Relaxed crystal structures

RbSrBrCl2 (P4/mbm), relaxed in r2SCAN+rVV10:
{"group": "P4/mbm", "cell": {"a": 7.604, "c": 5.976}, "sites": [["Rb", "2c", 0, 0.5, 0.5], ["Sr", "2a", 0, 0, 0], ["Br", "2b", 0, 0, 0.5], ["Cl", "4g", 0.1663, 0.6663, 0]]}

LiCuCl4 (P-1), relaxed in r2SCAN+rVV10:
{"group": "P-1", "cell": {"a": 5.744, "b": 5.565, "c": 3.92, "alpha": 81.28, "beta": 98.32, "gamma": 97.89}, "sites": [["Cu", "1a", 0, 0, 0], ["Li", "1h", 0.5, 0.5, 0.5], ["Cl", "2i", 0.1643, 0.774, 0.4473], ["Cl", "2i", 0.325, 0.259, 0.0112]]}

CuTeCl (Pm), relaxed in r2SCAN+rVV10:
{"group": "Pm", "cell": {"a": 4.641, "b": 3.901, "c": 8.262, "beta": 102.86}, "sites": [["Cu", "1a", 0.043, 0, 0.123], ["Cl", "1b", 0.3191, 0.5, 0.0957], ["Cu", "1b", 0.4484, 0.5, 0.845], ["Cl", "1a", 0.74, 0, 0.8586], ["Te", "1a", 0.8597, 0, 0.3801], ["Te", "1b", 0.2674, 0.5, 0.5425]]}

CuTeCl (Pm), relaxed in r2SCAN+rVV10:
{"group": "Pm", "cell": {"a": 5.737, "b": 3.781, "c": 7.097, "beta": 100.3}, "sites": [["Cu", "1a", 0.015, 0, 0.077], ["Cl", "1a", 0.4218, 0, 0.0507], ["Cu", "1b", 0.4721, 0.5, 0.8711], ["Cl", "1b", 0.8892, 0.5, 0.8956], ["Te", "1a", 0.9854, 0, 0.4163], ["Te", "1b", 0.3529, 0.5, 0.525]]}

CuTeCl (P1), relaxed in r2SCAN:
{"group": "P1", "cell": {"a": 6.224, "b": 6.429, "c": 8.312, "alpha": 79.7, "beta": 82.19, "gamma": 119.42}, "sites": [["Cu", "1a", 0.968, 0.968, 0.105], ["Cu", "1a", 0.6335, 0.2978, 0.0949], ["Cu", "1a", 0.3871, 0.7324, 0.8995], ["Cl", "1a", 0.3647, 0.0579, -0.055], ["Cl", "1a", 0.0184, 0.35, -0.0177], ["Cl", "1a", 0.7121, 0.6969, -0.0328], ["Te", "1a", 0.9133, 0.8049, 0.4071], ["Te", "1a", 0.4256, 0.1891, 0.3942], ["Te", "1a", 0.6336, 0.9679, 0.5884]]}

CuCl (P-43m), relaxed in r2SCAN+rVV10:
{"group": "P-43m", "cell": {"a": 5.284}, "sites": [["Cu", "1a", 0, 0, 0], ["Cu", "3d", 0.5, 0, 0], ["Cl", "4e", 0.2646, 0.2646, 0.2646]]}

CuCl (P42/m), relaxed in r2SCAN+rVV10:
{"group": "P4_2/m", "cell": {"a": 5.361, "c": 5.34}, "sites": [["Cu", "2e", 0, 0, 0.25], ["Cu", "2d", 0, 0.5, 0.5], ["Cl", "4j", 0.2268, 0.2892, 0]]}

CuCl (Pnnm), relaxed in r2SCAN+rVV10:
{"group": "Pnnm", "cell": {"a": 6.354, "b": 6.169, "c": 3.796}, "sites": [["Cu", "4g", 0.0848, 0.1892, 0], ["Cl", "4g", 0.7294, 0.1625, 0]]}

Cu3BrCl2 (Imm2), relaxed in r2SCAN+rVV10:
{"group": "Imm2", "cell": {"a": 3.841, "b": 11.528, "c": 5.394}, "sites": [["Br", "2a", 0, 0, 0], ["Cl", "4d", 0, 0.3302, 0.9993], ["Cu", "4d", 0, 0.172, 0.2637], ["Cu", "2b", 0, 0.5, 0.2204]]}

CuCl (P-43m), relaxed in r2SCAN:
{"group": "P-43m", "cell": {"a": 5.352}, "sites": [["Cu", "1a", 0, 0, 0], ["Cu", "3d", 0.5, 0, 0], ["Cl", "4e", 0.2599, 0.2599, 0.2599]]}

AgCuCl2 (R3m), relaxed in r2SCAN+rVV10:
{"group": "R3m", "cell": {"a": 3.896, "c": 18.781}, "sites": [["Ag", "3a", 0, 0, 0], ["Cu", "3a", 0, 0, 0.1417], ["Cl", "3a", 0, 0, 0.2638], ["Cl", "3a", 0, 0, 0.7736]]}

AgCuCl2 (P3m1), relaxed in r2SCAN+rVV10:
{"group": "P3m1", "cell": {"a": 3.909, "c": 6.115}, "sites": [["Cl", "1a", 0, 0, 0], ["Ag", "1c", "2/3", "1/3", 0.2155], ["Cl", "1b", "1/3", "2/3", 0.5196], ["Cu", "1a", 0, 0, 0.6261]]}

AgCuCl2 (P2/m), relaxed in r2SCAN+rVV10:
{"group": "P2/m", "cell": {"a": 6.917, "b": 3.818, "c": 6.423, "beta": 100.94}, "sites": [["Cu", "2m", 0.0849, 0, 0.2085], ["Cl", "2m", 0.756, 0, 0.1057], ["Ag", "2n", 0.5455, 0.5, 0.2294], ["Cl", "2n", 0.2242, 0.5, 0.3707]]}

AgCuCl2 (R3m), relaxed in r2SCAN+rVV10:
{"group": "R3m", "cell": {"a": 3.855, "c": 37.768}, "sites": [["Cl", "3a", 0, 0, 0], ["Cl", "3a", 0, 0, 0.7515], ["Cl", "3a", 0, 0, 0.5079], ["Cl", "3a", 0, 0, 0.2538], ["Ag", "3a", 0, 0, 0.37], ["Ag", "3a", 0, 0, 0.1221], ["Cu", "3a", 0, 0, 0.1931], ["Cu", "3a", 0, 0, 0.9403]]}
